Relaxed structures from a DFT study of these cases:
- the reaction O-H* + HfI4 → O-HfI3* + HI at a full inhibitor layer of (dimethylamino)trimethylsilane (bound by SiMe3(NMe2) + H* → SiC3H9* + C2H7N; 2.8 per nm²), less one molecule per cell, on amorphous SiO2 with 4.1 OH per nm²
- HfI4 adsorbed on a full inhibitor layer of (dimethylamino)trimethylsilane (bound by SiMe3(NMe2) + H* → SiC3H9* + C2H7N; 2.8 per nm²), less one molecule per cell, on amorphous SiO2 with 4.1 OH per nm²
- the reaction O-[C3H9Si]* + HfI4 → O-HfI3* + [C3H9Si]I at a full inhibitor layer of (dimethylamino)trimethylsilane (bound by SiMe3(NMe2) + H* → SiC3H9* + C2H7N; 2.8 per nm²), less one molecule per cell, on amorphous SiO2 with 4.1 OH per nm²
- the reaction O-H* + HfI4 → O-HfI3* + HI at a full inhibitor layer of (dimethylamino)trimethylsilane (bound by SiMe3(NMe2) + H* → SiC3H9* + C2H7N; 2.8 per nm²) on amorphous SiO2 with 4.1 OH per nm²
- HfI4 adsorbed on a full inhibitor layer of (dimethylamino)trimethylsilane (bound by SiMe3(NMe2) + H* → SiC3H9* + C2H7N; 2.8 per nm²) on amorphous SiO2 with 4.1 OH per nm²
- the reaction O-[C3H9Si]* + HfI4 → O-HfI3* + [C3H9Si]I at a full inhibitor layer of (dimethylamino)trimethylsilane (bound by SiMe3(NMe2) + H* → SiC3H9* + C2H7N; 2.8 per nm²) on amorphous SiO2 with 4.1 OH per nm²

They can include metastable forms and reference structures, such as a clean host or a free molecule. Learned potentials proposed many of the starting structures, and made any amorphous part.

A slab (C12H44HfI4O60Si33), relaxed in r2SCAN+rVV10 with the first 34 atoms held:
154
Lattice="12.0481 0 0 -0.1842 12.0409 0 0 0 32.5" pbc="T T F"
H 6.495 8.504 6
H 1.397 2.37 6.221
H 5.891 4.253 6.189
H 11.44 11.547 6.236
O 0.269 11.591 6.618
O 0.771 2.226 6.933
O 8.161 3.645 7.092
H 10.633 4.226 7.212
Si 6.606 3.958 7.436
Si 6.571 8.685 7.449
Si 0.771 0.764 7.654
O 7.192 10.182 7.744
H 2.94 4.14 7.884
Si 9.444 3.98 8.027
O 5.941 2.668 8.148
O 7.549 7.546 8.092
O 5.076 8.57 8.086
O 2.237 0.405 8.21
O 6.488 5.182 8.481
O 9.145 0.083 8.704
O 11.695 0.874 8.784
O 9.067 5.368 8.81
O 3.884 10.753 8.875
O 9.703 2.679 8.951
Si 7.654 6.183 8.968
Si 7.948 10.878 9.001
Si 3.326 0.06 9.347
Si 10.2 1.178 9.301
Si 4.285 9.267 9.312
O 8.806 9.659 9.647
O 2.968 8.441 9.835
O 6.863 11.426 10.101
O 5.329 9.28 10.562
O 2.308 11.819 10.685
Si 3.006 4.3 9.329
O 3.021 5.896 9.456
O 4.472 1.162 9.663
Si 5.356 2.518 9.658
O 4.37 3.742 9.99
O 1.791 3.61 10.153
O 7.302 6.459 10.516
Si 2.856 7.019 10.573
O 6.544 2.649 10.76
O 10.331 1.097 10.909
Si 9.214 9.49 11.212
O 1.414 6.775 11.279
O 10.686 10.05 11.496
O 11.746 3.251 11.581
O 4.145 7.029 11.575
Si 1.313 3.318 11.677
O 9.022 7.973 11.708
Si 7.111 11.477 11.718
O 9.046 3.178 11.771
Si 10.452 2.356 11.938
Si 7.689 7.081 11.944
Si 4.981 8.395 11.913
Si 7.596 2.467 11.974
Si 2.002 0.302 12.126
O 7.887 0.882 12.07
O 8.205 10.375 12.096
O 2.002 1.934 12.212
O 0.305 11.875 12.368
O 6.422 7.962 12.525
O 1.724 4.574 12.649
Si 1.181 6.114 12.751
Si 11.397 10.662 12.814
O 5.912 11.207 12.777
O 3.999 9.238 12.875
O 8.007 5.955 13.042
O 2.748 11.603 13.231
O 0.249 9.42 13.331
O 10.688 1.847 13.444
O 7.051 2.871 13.447
O 11.725 6.099 13.356
O 1.938 7.204 13.706
Si 3.358 10.274 13.941
O 10.346 11.301 13.895
Si 1.138 8.499 14.327
Si 5.92 11.315 14.421
Si 10.191 0.75 14.523
Si 8.339 6.133 14.632
O 6.068 0.839 14.803
O 8.635 1.122 14.809
Si 7.242 1.941 14.779
H 4.149 3.043 14.767
H 4.868 4.659 14.764
O 9.714 6.989 14.766
H 6.65 7.572 14.775
Si 11.256 6.545 14.872
O 2.282 9.496 14.872
O 4.511 10.735 14.95
H 1.904 0.743 15.042
O 7.101 10.511 15.151
O 7.095 6.921 15.329
C 4.407 3.897 15.399
O 8.661 4.765 15.387
O 0.079 7.853 15.358
H 1.402 2.343 15.579
H 7.982 4.161 15.737
H 3.474 4.309 15.79
O 10.922 0.895 15.938
C 1.653 1.336 15.924
O 11.559 5.373 15.92
O 6.995 2.873 16.081
H -0.052 10.26 16.077
H 9.691 9.487 16.209
H 2.556 1.397 16.532
Si 0.227 0.567 16.836
Si 5.551 3.409 16.781
Si 7.406 10.255 16.786
H 8.718 8.166 16.851
C 8.936 9.228 16.953
C 0.217 10.767 17.002
H 5.732 8.444 17.06
H 8.797 0.324 17.343
H 4.692 1.125 17.275
H 6.43 5.677 17.281
H 1.238 10.476 17.259
H 1.525 3.639 17.43
H 7.057 0.541 17.535
C 5.926 9.408 17.536
H 5.024 10.016 17.454
H 10.146 3.303 17.593
H 2.07 5.305 17.65
Si 11.674 5.265 17.573
C 7.692 11.875 17.663
C 4.849 2.048 17.839
H 11.598 10.382 17.776
C 6.028 4.842 17.858
H 9.366 9.399 17.944
C 1.316 4.572 17.953
H 9.325 4.798 18.026
H 0.342 7.606 18.03
H 10.636 7.461 18.133
H 3.885 2.365 18.247
C 10.247 4.228 18.164
H 5.158 5.206 18.413
C 11.578 6.954 18.354
C -0.006 1.256 18.549
H 0.016 2.341 18.602
H 6.778 4.527 18.588
H 6.111 9.22 18.598
H 5.506 1.827 18.683
H 7.779 11.666 18.735
H 11.089 0.917 18.962
H 1.441 4.397 19.026
H 0.789 0.872 19.196
H 10.334 3.977 19.225
H 11.651 6.84 19.44
I 7.924 7.075 20.343
I 10.945 10.141 20.958
Hf 9.74 8.025 22.037
I 11.529 6.13 22.605
I 8.509 8.784 24.27

A slab (C12H44HfI4O60Si33), relaxed in r2SCAN+rVV10 with the first 34 atoms held:
154
Lattice="12.0481 0 0 -0.1842 12.0409 0 0 0 32.5" pbc="T T F"
H 6.495 8.504 6
H 1.397 2.37 6.221
H 5.891 4.253 6.189
H 11.44 11.547 6.236
O 0.269 11.591 6.618
O 0.771 2.226 6.933
O 8.161 3.645 7.092
H 10.633 4.226 7.212
Si 6.606 3.958 7.436
Si 6.571 8.685 7.449
Si 0.771 0.764 7.654
O 7.192 10.182 7.744
H 2.94 4.14 7.884
Si 9.444 3.98 8.027
O 5.941 2.668 8.148
O 7.549 7.546 8.092
O 5.076 8.57 8.086
O 2.237 0.405 8.21
O 6.488 5.182 8.481
O 9.145 0.083 8.704
O 11.695 0.874 8.784
O 9.067 5.368 8.81
O 3.884 10.753 8.875
O 9.703 2.679 8.951
Si 7.654 6.183 8.968
Si 7.948 10.878 9.001
Si 3.326 0.06 9.347
Si 10.2 1.178 9.301
Si 4.285 9.267 9.312
O 8.806 9.659 9.647
O 2.968 8.441 9.835
O 6.863 11.426 10.101
O 5.329 9.28 10.562
O 2.308 11.819 10.685
Si 3.005 4.297 9.329
O 3.011 5.893 9.46
O 4.471 1.163 9.663
Si 5.357 2.518 9.657
O 4.372 3.743 9.989
O 1.794 3.592 10.146
O 7.3 6.464 10.514
Si 2.851 7.019 10.576
O 6.55 2.646 10.751
O 10.341 1.104 10.91
Si 9.217 9.494 11.211
O 1.412 6.77 11.288
O 10.691 10.051 11.492
O 11.751 3.261 11.589
O 4.145 7.028 11.573
Si 1.321 3.31 11.675
O 9.028 7.976 11.703
Si 7.112 11.48 11.719
O 9.048 3.18 11.777
Si 10.458 2.363 11.942
Si 7.693 7.088 11.939
Si 4.984 8.392 11.91
Si 7.597 2.468 11.97
Si 2.014 0.292 12.135
O 7.896 0.884 12.067
O 8.201 10.373 12.094
O 1.994 1.923 12.215
O 0.33 11.835 12.401
O 6.424 7.962 12.525
O 1.762 4.564 12.637
Si 1.205 6.097 12.762
Si 11.385 10.646 12.827
O 5.912 11.223 12.78
O 4.006 9.242 12.867
O 8.022 5.964 13.031
O 2.782 11.621 13.241
O 10.7 1.852 13.448
O 7.027 2.876 13.432
O 11.768 6.036 13.409
O 0.181 9.38 13.385
O 1.955 7.206 13.7
Si 3.374 10.276 13.937
O 10.313 11.311 13.868
Si 1.133 8.478 14.34
Si 5.926 11.333 14.424
Si 10.178 0.755 14.516
Si 8.372 6.121 14.616
O 6.05 0.856 14.81
O 8.628 1.162 14.804
Si 7.221 1.964 14.775
H 4.12 3.277 14.841
O 9.756 6.959 14.773
H 6.686 7.562 14.806
O 2.276 9.501 14.838
H 4.858 4.884 14.923
Si 11.289 6.488 14.921
O 4.535 10.707 14.957
H 1.886 1.046 15.099
O 7.145 10.572 15.134
O 8.682 4.722 15.316
O 7.15 6.913 15.345
O 0.129 7.787 15.403
C 4.411 4.083 15.519
H 1.233 2.568 15.703
H 7.991 4.148 15.696
O 10.91 0.841 15.934
C 1.571 1.573 16.004
H 3.495 4.475 15.973
O 11.526 5.308 15.978
O 6.976 2.909 16.068
H 9.971 10.091 16.071
H 0.156 10.306 16.064
H 9.206 8.54 16.368
H 2.458 1.686 16.629
C 9.273 9.567 16.723
Si 7.619 10.379 16.733
Si 5.586 3.492 16.834
Si 0.222 0.612 16.855
C 0.463 10.846 16.957
H 1.539 10.704 17.077
H 6.261 8.341 17.165
H 8.72 0.595 17.329
H 4.634 1.233 17.277
H 9.941 3.039 17.329
H 6.598 5.691 17.402
H 6.966 0.54 17.541
H 5.365 9.824 17.533
Si 11.337 5.092 17.62
I 3.048 7.599 17.62
C 6.342 9.34 17.592
C 7.702 12.006 17.64
H 9.694 9.556 17.731
H 1.189 3.495 17.804
H 8.984 4.442 17.797
H -0.039 10.371 17.803
C 4.848 2.13 17.864
C 9.928 3.926 17.965
C 6.141 4.865 17.951
H 1.706 5.148 18.119
H 9.961 7.095 18.053
H 11.677 7.499 18.184
H 3.91 2.476 18.309
C 0.901 4.431 18.281
C 10.93 6.732 18.404
H 5.275 5.266 18.484
C 11.901 1.128 18.603
H 6.607 9.236 18.649
H 5.515 1.853 18.683
H 11.654 2.175 18.74
H 6.849 4.502 18.7
H 7.827 11.784 18.706
H 11.065 0.53 18.976
H 9.95 3.6 19.009
H 0.721 0.898 19.229
H 0.829 4.252 19.357
H 10.864 6.622 19.489
I 3.52 11.208 20.026
Hf 3.363 8.545 20.08
I 5.506 7.457 21.235
I 1.225 7.864 21.512

A slab (C12H44O60Si33), relaxed in r2SCAN+rVV10 with the first 34 atoms held:
149
Lattice="12.0481 0 0 -0.1842 12.0409 0 0 0 27.5" pbc="T T F"
H 6.495 8.504 6
H 1.397 2.37 6.221
H 5.891 4.253 6.189
H 11.44 11.547 6.235
O 0.269 11.591 6.618
O 0.771 2.226 6.933
O 8.161 3.645 7.092
H 10.633 4.226 7.212
Si 6.606 3.958 7.436
Si 6.571 8.685 7.449
Si 0.771 0.764 7.654
O 7.192 10.182 7.743
H 2.94 4.14 7.884
Si 9.444 3.98 8.027
O 5.941 2.668 8.148
O 7.549 7.546 8.092
O 5.076 8.57 8.086
O 2.237 0.405 8.21
O 6.488 5.182 8.481
O 9.145 0.083 8.704
O 11.695 0.874 8.784
O 9.067 5.368 8.81
O 3.884 10.753 8.875
O 9.703 2.679 8.951
Si 7.654 6.183 8.968
Si 7.948 10.878 9
Si 3.326 0.06 9.347
Si 10.2 1.178 9.301
Si 4.285 9.267 9.312
O 8.806 9.659 9.647
O 2.968 8.441 9.835
O 6.863 11.426 10.101
O 5.329 9.28 10.562
O 2.308 11.819 10.685
Si 3.005 4.3 9.327
O 3.003 5.895 9.464
O 4.467 1.165 9.663
Si 5.352 2.521 9.654
O 4.373 3.749 9.987
O 1.798 3.588 10.142
O 7.299 6.454 10.515
Si 2.84 7.021 10.579
O 6.543 2.647 10.749
O 10.332 1.101 10.909
Si 9.212 9.498 11.218
O 1.396 6.77 11.285
O 10.682 10.044 11.54
O 11.748 3.26 11.559
O 4.134 7.031 11.578
O 9.042 3.195 11.739
Si 1.315 3.307 11.666
O 9.02 7.977 11.7
Si 7.11 11.49 11.718
Si 10.447 2.376 11.919
Si 7.689 7.085 11.937
Si 4.981 8.392 11.909
Si 7.598 2.479 11.958
Si 2.001 0.286 12.134
O 7.894 0.895 12.069
O 8.196 10.381 12.097
O 1.994 1.922 12.211
O 0.304 11.863 12.383
O 6.421 7.961 12.519
O 1.732 4.564 12.634
Si 1.176 6.098 12.759
O 5.905 11.238 12.773
O 4.018 9.251 12.868
Si 11.381 10.672 12.859
O 8.018 5.972 13.043
O 2.732 11.589 13.254
O 10.672 1.893 13.433
O 7.049 2.905 13.422
O 11.74 6.048 13.418
O 0.221 9.436 13.425
O 1.932 7.197 13.696
O 10.328 11.357 13.91
Si 3.373 10.263 13.95
Si 1.146 8.479 14.358
Si 5.916 11.36 14.416
Si 10.173 0.811 14.525
H 4.199 3.496 14.598
Si 8.349 6.194 14.626
H 1.516 2.124 14.735
H 5.109 5.008 14.723
O 6.04 0.888 14.782
O 8.616 1.181 14.819
Si 7.214 1.99 14.767
O 9.732 7.041 14.757
H 6.683 7.665 14.761
Si 11.254 6.535 14.917
O 2.34 9.425 14.873
O 4.524 10.746 14.955
O 7.123 10.594 15.138
C 4.526 4.277 15.29
O 7.121 7.008 15.313
H 1.01 11.323 15.306
O 8.647 4.83 15.399
O 0.123 7.807 15.414
H 0.7 3.376 15.667
H 7.958 4.212 15.703
H 3.629 4.784 15.658
C 1.283 2.458 15.75
O 10.912 0.997 15.932
O 6.949 2.946 16.048
O 11.428 5.367 15.999
H 2.233 2.695 16.231
H 9.446 8.91 16.181
H 9.988 10.569 16.434
C 1.008 11.53 16.375
Si 0.361 1.113 16.642
Si 5.524 3.588 16.699
H 2.05 11.523 16.704
C 9.301 9.801 16.791
Si 7.555 10.408 16.753
H 0.49 10.705 16.87
H 4.349 1.411 16.962
H 6.358 8.253 17.118
H 10.084 3.009 17.344
H 8.41 0.702 17.362
H 6.645 5.688 17.393
H 5.329 9.644 17.496
H 6.667 0.467 17.554
C 4.608 2.249 17.613
Si 11.178 5.24 17.642
C 6.346 9.247 17.564
C 7.457 12.032 17.667
H 9.58 9.559 17.82
H 8.956 4.254 17.861
C 6.06 4.909 17.886
H 9.48 7.03 17.867
H 3.681 2.659 18.024
C 9.967 3.872 18.001
H 1.318 4.096 17.989
H 11.107 7.688 18.077
H 1.444 5.843 18.199
H 5.181 5.391 18.324
C 10.466 6.832 18.294
C 0.814 4.972 18.399
C 0.173 1.362 18.476
H 5.194 1.87 18.452
H 6.593 9.145 18.625
H 6.651 4.491 18.704
H 7.596 11.829 18.733
H 11.914 2.358 18.781
H 11.494 0.645 18.87
H 1.134 1.145 18.951
H 10.053 3.531 19.036
H 10.346 6.766 19.38
H 0.75 4.848 19.483

A slab (C12H44O60Si33), relaxed in r2SCAN+rVV10 with the first 34 atoms held:
149
Lattice="12.0481 0 0 -0.1842 12.0409 0 0 0 27.5" pbc="T T F"
H 6.495 8.504 6
H 1.397 2.37 6.221
H 5.891 4.253 6.189
H 11.44 11.547 6.235
O 0.269 11.591 6.618
O 0.771 2.226 6.933
O 8.161 3.645 7.092
H 10.633 4.226 7.212
Si 6.606 3.958 7.436
Si 6.571 8.685 7.449
Si 0.771 0.764 7.654
O 7.192 10.182 7.743
H 2.94 4.14 7.884
Si 9.444 3.98 8.027
O 5.941 2.668 8.148
O 7.549 7.546 8.092
O 5.076 8.57 8.086
O 2.237 0.405 8.21
O 6.488 5.182 8.481
O 9.145 0.083 8.704
O 11.695 0.874 8.784
O 9.067 5.368 8.81
O 3.884 10.753 8.875
O 9.703 2.679 8.951
Si 7.654 6.183 8.968
Si 7.948 10.878 9
Si 3.326 0.06 9.347
Si 10.2 1.178 9.301
Si 4.285 9.267 9.312
O 8.806 9.659 9.647
O 2.968 8.441 9.835
O 6.863 11.426 10.101
O 5.329 9.28 10.562
O 2.308 11.819 10.685
Si 3.001 4.304 9.331
O 3.002 5.899 9.475
O 4.471 1.164 9.663
Si 5.355 2.521 9.657
O 4.367 3.745 9.987
O 1.786 3.61 10.153
O 7.308 6.462 10.518
Si 2.844 7.027 10.59
O 6.545 2.654 10.757
O 10.339 1.103 10.908
Si 9.222 9.492 11.207
O 1.409 6.785 11.318
O 10.703 10.045 11.453
O 11.752 3.26 11.6
O 4.138 7.038 11.587
Si 1.321 3.326 11.682
O 9.028 7.977 11.71
Si 7.119 11.48 11.716
O 9.053 3.181 11.768
Si 10.458 2.358 11.941
Si 7.696 7.084 11.947
Si 4.983 8.4 11.916
Si 7.602 2.471 11.967
Si 2.01 0.314 12.126
O 7.896 0.887 12.06
O 8.215 10.38 12.091
O 2.016 1.945 12.21
O 0.308 11.897 12.352
O 6.421 7.956 12.529
O 1.747 4.578 12.654
Si 1.201 6.112 12.793
Si 11.413 10.663 12.767
O 5.922 11.214 12.776
O 4.003 9.262 12.866
O 8.032 5.959 13.041
O 2.753 11.636 13.249
O 0.303 9.437 13.258
O 10.69 1.836 13.444
O 7.057 2.874 13.44
O 11.768 6.057 13.461
O 1.953 7.218 13.735
O 10.326 11.274 13.824
Si 3.374 10.301 13.936
Si 1.153 8.538 14.303
Si 5.935 11.327 14.419
Si 10.185 0.707 14.487
Si 8.389 6.093 14.628
H 4.222 3.373 14.722
O 6.068 0.851 14.797
O 8.636 1.107 14.792
Si 7.251 1.943 14.771
H 5.09 4.91 14.808
O 9.735 6.989 14.788
H 6.649 7.461 14.828
Si 11.288 6.599 14.943
O 2.294 9.523 14.863
H 1.58 1.737 14.995
O 4.531 10.739 14.951
O 7.126 10.532 15.141
O 8.759 4.703 15.326
O 0.062 7.963 15.336
C 4.552 4.165 15.398
O 7.138 6.829 15.366
H 0.761 3.125 15.715
H 8.081 4.121 15.714
H 3.653 4.643 15.799
O 10.926 0.752 15.894
C 1.283 2.192 15.945
O 7.027 2.88 16.075
O 11.615 5.55 16.113
H 9.906 10.059 16.341
H 1.329 11.025 16.253
H 2.2 2.437 16.482
H 9.144 8.479 16.519
Si 5.614 3.5 16.773
Si 7.479 10.296 16.766
Si 0.191 0.996 16.864
C 9.146 9.502 16.893
H 4.456 1.314 17.07
H 6.086 8.256 17.06
C 0.88 11.427 17.16
H 8.549 0.511 17.35
H 6.675 5.64 17.428
H 5.164 9.721 17.432
H 6.792 0.459 17.529
C 6.142 9.242 17.522
H 0.199 10.671 17.559
C 4.729 2.156 17.71
C 7.527 11.929 17.664
Si 11.698 5.683 17.774
H 9.723 4.185 17.935
C 6.178 4.819 17.948
H 2.029 5.1 17.89
H 11.234 8.129 17.917
H 9.44 9.487 17.947
H 1.687 11.563 17.886
H 0.914 7.81 18.004
H 3.808 2.569 18.135
H 1.063 3.642 18.129
H 9.301 5.854 18.27
C -0.066 7.443 18.314
H 10.989 2.5 18.427
C 1.123 4.703 18.356
C 10.063 5.089 18.442
C 11.56 1.575 18.5
H 5.328 1.781 18.542
H 5.32 5.237 18.482
H 6.346 9.097 18.587
H 6.867 4.41 18.692
H 7.635 11.735 18.735
H 10.889 0.8 18.881
H 0.3 1.72 19.242
H 1.233 4.812 19.439
H -0.113 7.488 19.407
H 10.103 4.894 19.517

A slab (C12H44HfI4O60Si33), relaxed in r2SCAN+rVV10 with the first 34 atoms held:
154
Lattice="12.0481 0 0 -0.1842 12.0409 0 0 0 32.5" pbc="T T F"
H 6.495 8.504 6
H 1.397 2.37 6.221
H 5.891 4.253 6.189
H 11.44 11.547 6.236
O 0.269 11.591 6.618
O 0.771 2.226 6.933
O 8.161 3.645 7.092
H 10.633 4.226 7.212
Si 6.606 3.958 7.436
Si 6.571 8.685 7.449
Si 0.771 0.764 7.654
O 7.192 10.182 7.744
H 2.94 4.14 7.884
Si 9.444 3.98 8.027
O 5.941 2.668 8.148
O 7.549 7.546 8.092
O 5.076 8.57 8.086
O 2.237 0.405 8.21
O 6.488 5.182 8.481
O 9.145 0.083 8.704
O 11.695 0.874 8.784
O 9.067 5.368 8.81
O 3.884 10.753 8.875
O 9.703 2.679 8.951
Si 7.654 6.183 8.968
Si 7.948 10.878 9.001
Si 3.326 0.06 9.347
Si 10.2 1.178 9.301
Si 4.285 9.267 9.312
O 8.806 9.659 9.647
O 2.968 8.441 9.835
O 6.863 11.426 10.101
O 5.329 9.28 10.562
O 2.308 11.819 10.685
Si 3.013 4.321 9.327
O 3.007 5.913 9.483
Si 5.347 2.522 9.646
O 4.463 1.169 9.662
O 4.374 3.754 9.985
O 1.795 3.635 10.142
O 7.371 6.414 10.568
Si 2.825 7.036 10.6
O 6.562 2.648 10.705
O 10.347 1.116 10.908
Si 9.21 9.464 11.213
O 1.376 6.791 11.311
O 10.692 10.032 11.434
O 11.746 3.322 11.53
O 4.104 7.055 11.615
O 9.06 3.204 11.7
Si 1.312 3.364 11.663
Si 7.135 11.482 11.705
O 9.009 7.962 11.779
Si 10.472 2.407 11.898
Si 7.617 2.486 11.908
Si 4.954 8.424 11.916
Si 7.664 7.07 12.031
Si 2 0.348 12.11
O 7.89 0.899 12.057
O 8.236 10.391 12.088
O 1.992 1.978 12.194
O 0.298 11.924 12.302
O 6.4 7.998 12.496
O 1.722 4.607 12.656
Si 11.385 10.711 12.726
O 5.93 11.159 12.731
Si 1.169 6.141 12.799
O 3.945 9.333 12.793
O 7.061 2.957 13.346
O 7.858 6.045 13.284
O 0.261 9.493 13.257
O 2.74 11.709 13.259
O 10.753 1.916 13.402
O 11.769 6.058 13.543
O 1.916 7.281 13.705
O 10.306 11.366 13.763
Si 3.371 10.354 13.905
H 4.111 2.515 14.07
H 4.758 4.15 14.232
Si 1.132 8.606 14.28
Si 10.216 0.802 14.439
Si 5.965 11.348 14.363
O 6.129 0.886 14.604
Si 7.271 2.034 14.674
O 9.208 4.298 14.699
Si 8.546 5.791 14.743
O 8.685 1.25 14.755
C 4.216 3.358 14.755
O 2.282 9.584 14.827
O 9.711 6.921 14.88
O 4.556 10.775 14.902
H 3.215 3.732 14.967
Si 11.29 6.642 15.013
H 6.211 8.144 15.06
O 7.177 10.64 15.132
O 0.051 8.027 15.328
H 1.636 2.161 15.378
H 9.634 4.029 15.521
I 4.86 7.35 15.467
O 10.981 0.838 15.834
H 10.018 10.276 15.813
O 6.783 2.871 15.963
H 2.342 6.432 15.987
H 1.578 11.396 16.003
H 0.508 3.3 16.118
O 7.661 5.916 16.116
C 1.147 2.435 16.317
Si 5.134 2.869 16.297
O 11.582 5.69 16.286
H 9.356 8.738 16.341
H 4.148 0.574 16.42
H 2.519 4.795 16.607
C 9.422 9.795 16.588
Si 7.765 10.608 16.709
Si 0.163 0.983 16.925
C 2.279 5.817 16.888
C 1.009 11.489 16.924
H 1.923 2.741 17.02
H 0.397 10.59 17.03
C 4.504 1.323 17.125
H 5.215 5.171 17.099
H 9.03 0.78 17.198
H 7.292 0.883 17.414
C 8.154 0.228 17.521
H 6.36 8.697 17.524
H 9.957 9.892 17.535
C 5.071 4.199 17.591
Si 0.571 6.019 17.58
H 3.018 6.181 17.605
H 5.517 10.224 17.627
H 1.726 11.5 17.749
H 5.269 0.859 17.751
H 3.676 1.584 17.789
C 6.496 9.75 17.755
H 1.379 8.322 17.876
H 11.669 8.326 17.874
Hf 7.298 5.806 18.033
H 4.148 4.3 18.154
C 0.494 7.776 18.216
H 5.835 3.939 18.337
H 8.263 0.027 18.593
C 11.495 1.194 18.624
H 0.339 3.771 18.606
H 10.822 2.045 18.71
H 6.766 9.812 18.811
H 10.94 0.297 18.911
C 0.223 4.803 18.933
I 8.444 3.568 19.039
I 9.138 7.403 19.168
H 11.265 4.92 19.34
H 0.492 7.784 19.309
H 0.251 1.328 19.353
H 0.931 4.979 19.749
I 5.338 6.792 19.756

A slab (C12H43HfI3O60Si33), relaxed in r2SCAN+rVV10 with the first 34 atoms held:
152
Lattice="12.0481 0 0 -0.1842 12.0409 0 0 0 32.5" pbc="T T F"
H 6.495 8.504 6
H 1.397 2.37 6.221
H 5.891 4.253 6.189
H 11.44 11.547 6.236
O 0.269 11.591 6.618
O 0.771 2.226 6.933
O 8.161 3.645 7.092
H 10.633 4.226 7.212
Si 6.606 3.958 7.436
Si 6.571 8.685 7.449
Si 0.771 0.764 7.654
O 7.192 10.182 7.744
H 2.94 4.14 7.884
Si 9.444 3.98 8.027
O 5.941 2.668 8.148
O 7.549 7.546 8.092
O 5.076 8.57 8.086
O 2.237 0.405 8.21
O 6.488 5.182 8.481
O 9.145 0.083 8.704
O 11.695 0.874 8.784
O 9.067 5.368 8.81
O 3.884 10.753 8.875
O 9.703 2.679 8.951
Si 7.654 6.183 8.968
Si 7.948 10.878 9.001
Si 3.326 0.06 9.347
Si 10.2 1.178 9.301
Si 4.285 9.267 9.312
O 8.806 9.659 9.647
O 2.968 8.441 9.835
O 6.863 11.426 10.101
O 5.329 9.28 10.562
O 2.308 11.819 10.685
Si 3.015 4.32 9.325
O 3.017 5.913 9.468
Si 5.347 2.52 9.644
O 4.462 1.168 9.661
O 4.374 3.751 9.988
O 1.794 3.642 10.143
O 7.386 6.418 10.572
Si 2.825 7.031 10.588
O 6.568 2.635 10.695
O 10.343 1.119 10.908
Si 9.193 9.483 11.222
O 1.369 6.78 11.281
O 11.758 3.301 11.55
O 10.664 10.079 11.454
O 4.101 7.046 11.606
O 9.058 3.214 11.693
Si 1.323 3.364 11.668
Si 7.119 11.498 11.697
O 9.013 7.979 11.788
Si 10.465 2.407 11.904
Si 7.619 2.485 11.902
Si 4.964 8.407 11.916
Si 7.681 7.069 12.04
Si 2.005 0.354 12.109
O 7.91 0.9 12.06
O 8.189 10.383 12.094
O 2.031 1.987 12.194
O 0.281 11.992 12.295
O 6.391 7.956 12.519
O 1.722 4.617 12.653
Si 11.381 10.769 12.727
O 5.856 11.233 12.665
Si 1.159 6.15 12.777
O 3.974 9.29 12.838
O 0.318 9.579 13.216
O 2.728 11.675 13.249
O 7.04 2.952 13.328
O 7.93 6.05 13.286
O 10.698 1.936 13.42
O 11.757 6.066 13.52
O 1.892 7.308 13.669
O 10.306 11.399 13.786
H 4.194 2.683 13.923
Si 3.376 10.336 13.914
H 4.759 4.341 14.142
Si 1.124 8.64 14.245
Si 5.938 11.372 14.298
Si 10.167 0.827 14.466
O 6.084 0.899 14.607
C 4.228 3.517 14.627
Si 7.225 2.046 14.671
O 8.632 1.257 14.795
H 3.2 3.834 14.8
O 9.11 4.237 14.775
Si 8.527 5.763 14.776
O 2.299 9.562 14.847
H 1.493 2.192 14.949
O 7.21 10.642 14.927
O 4.564 10.772 14.902
Si 11.361 6.634 15.023
O 9.762 6.79 15.032
O -0.008 8.103 15.254
H 9.406 3.92 15.636
H 0.38 3.373 15.651
O 10.901 0.89 15.879
C 1.077 2.566 15.889
O 6.729 2.918 15.932
H 10.028 10.43 15.887
H 1.435 11.429 15.887
H 3.001 5.67 15.995
O 7.538 5.962 16.071
H 2.716 7.407 16.051
Si 5.084 3.056 16.209
H 9.547 8.763 16.167
O 11.924 5.763 16.26
H 6.496 8.151 16.375
H 4.301 0.698 16.537
H 1.896 3.004 16.458
C 9.419 9.785 16.516
Si 7.65 10.318 16.504
C 2.669 6.488 16.633
Si 0.201 1.191 16.787
H 5.258 5.412 16.924
C 1.018 11.677 16.861
C 4.377 1.607 17.133
C 6.465 8.999 17.067
H 5.435 9.364 17.092
H 0.397 10.835 17.179
H 8.432 0.523 17.338
C 5.033 4.461 17.425
Si 0.998 6.259 17.424
H 3.384 6.616 17.45
H 6.691 0.274 17.471
H 3.377 1.859 17.494
H 9.808 9.849 17.534
H 1.851 11.758 17.563
C 7.476 11.829 17.572
H 11.863 8.454 17.756
H 4.088 4.611 17.941
H 4.985 1.398 18.017
Hf 7.361 5.827 18.021
H 1.526 8.538 18.141
H 6.715 8.673 18.078
H 5.737 4.174 18.221
C 0.633 7.912 18.227
H 1.339 3.963 18.354
C 11.699 1.638 18.501
H 11.207 2.608 18.548
H 7.595 11.543 18.622
C 1.035 4.939 18.729
I 8.396 3.463 18.838
H 10.998 0.884 18.873
I 9.387 7.242 19.052
H 0.502 1.662 19.187
H 0.051 4.827 19.192
H 0.404 7.803 19.289
H 1.735 5.236 19.515
I 5.547 6.712 19.937
